Relaxed crystal structures

Mn2O3(OH) (Cc), relaxed in r2SCAN+U:
{"group": "Cc", "cell": {"a": 5.914, "b": 8.773, "c": 5.589, "beta": 122.59}, "sites": [["Mn", "4a", 0, 0.864, 0], ["Mn", "4a", 0.5257, 0.8763, 0.0351], ["O", "4a", 0.1853, 0.9949, 0.3611], ["O", "4a", 0.8443, 0.7336, 0.6766], ["O", "4a", 0.6838, 0.0199, 0.3559], ["O", "4a", 0.3393, 0.7501, 0.6833], ["H", "4a", 0.247, 0.9041, 0.4928]]}

MnCrO3(OH) (Cc), relaxed in r2SCAN+U:
{"group": "Cc", "cell": {"a": 5.86, "b": 8.642, "c": 5.527, "beta": 121.88}, "sites": [["Cr", "4a", 0, 0.8664, 0], ["Mn", "4a", 0.5192, 0.8765, 0.0349], ["O", "4a", 0.1849, 0.9959, 0.3654], ["O", "4a", 0.8435, 0.7389, 0.6716], ["O", "4a", 0.6721, 0.0129, 0.3509], ["O", "4a", 0.3271, 0.751, 0.6721], ["H", "4a", 0.2445, 0.901, 0.4947]]}

MnGeO2(OH)2 (Fdd2), relaxed in r2SCAN+U:
{"group": "Fdd2", "cell": {"a": 10.027, "b": 8.525, "c": 6.24}, "sites": [["Mn", "8a", 0, 0, 0], ["Ge", "8a", 0, 0, 0.4922], ["O", "16b", 0.1842, 0.1189, 0.9628], ["O", "16b", 0.1679, 0.1282, 0.52], ["H", "16b", 0.2432, 0.0242, 0.975]]}

MnCrO2(OH)2 (Fdd2), relaxed in r2SCAN+U:
{"group": "Fdd2", "cell": {"a": 10.048, "b": 8.757, "c": 5.859}, "sites": [["Mn", "8a", 0, 0, 0], ["Cr", "8a", 0, 0, 0.4786], ["O", "16b", 0.1878, 0.1225, 0.9933], ["O", "16b", 0.1747, 0.1212, 0.4855], ["H", "16b", 0.244, 0.0251, 0.9918]]}

MnGaO2(OH)2 (Fdd2), relaxed in r2SCAN+U:
{"group": "Fdd2", "cell": {"a": 10.156, "b": 8.738, "c": 5.843}, "sites": [["Mn", "8a", 0, 0, 0], ["Ga", "8a", 0, 0, 0.481], ["O", "16b", 0.1896, 0.1225, 0.9924], ["O", "16b", 0.1774, 0.123, 0.4886], ["H", "16b", 0.244, 0.0232, 0.9913]]}

MnO(OH) (Fdd2), relaxed in r2SCAN+U:
{"group": "Fdd2", "cell": {"a": 10.585, "b": 8.901, "c": 5.78}, "sites": [["Mn", "8a", 0, 0, 0], ["Mn", "8a", 0, 0, 0.4804], ["O", "16b", 0.1897, 0.1222, 0.9906], ["O", "16b", 0.1873, 0.1266, 0.4904], ["H", "16b", 0.2399, 0.0245, 0.991]]}

MnTiO3 (R3c), relaxed in PBE+U:
{"group": "R3c", "cell": {"a": 5.261, "c": 13.968}, "sites": [["Mn", "6a", 0, 0, 0.28], ["Ti", "6a", 0, 0, 0.004], ["O", "18b", 0.0583, 0.3393, 0.065]]}
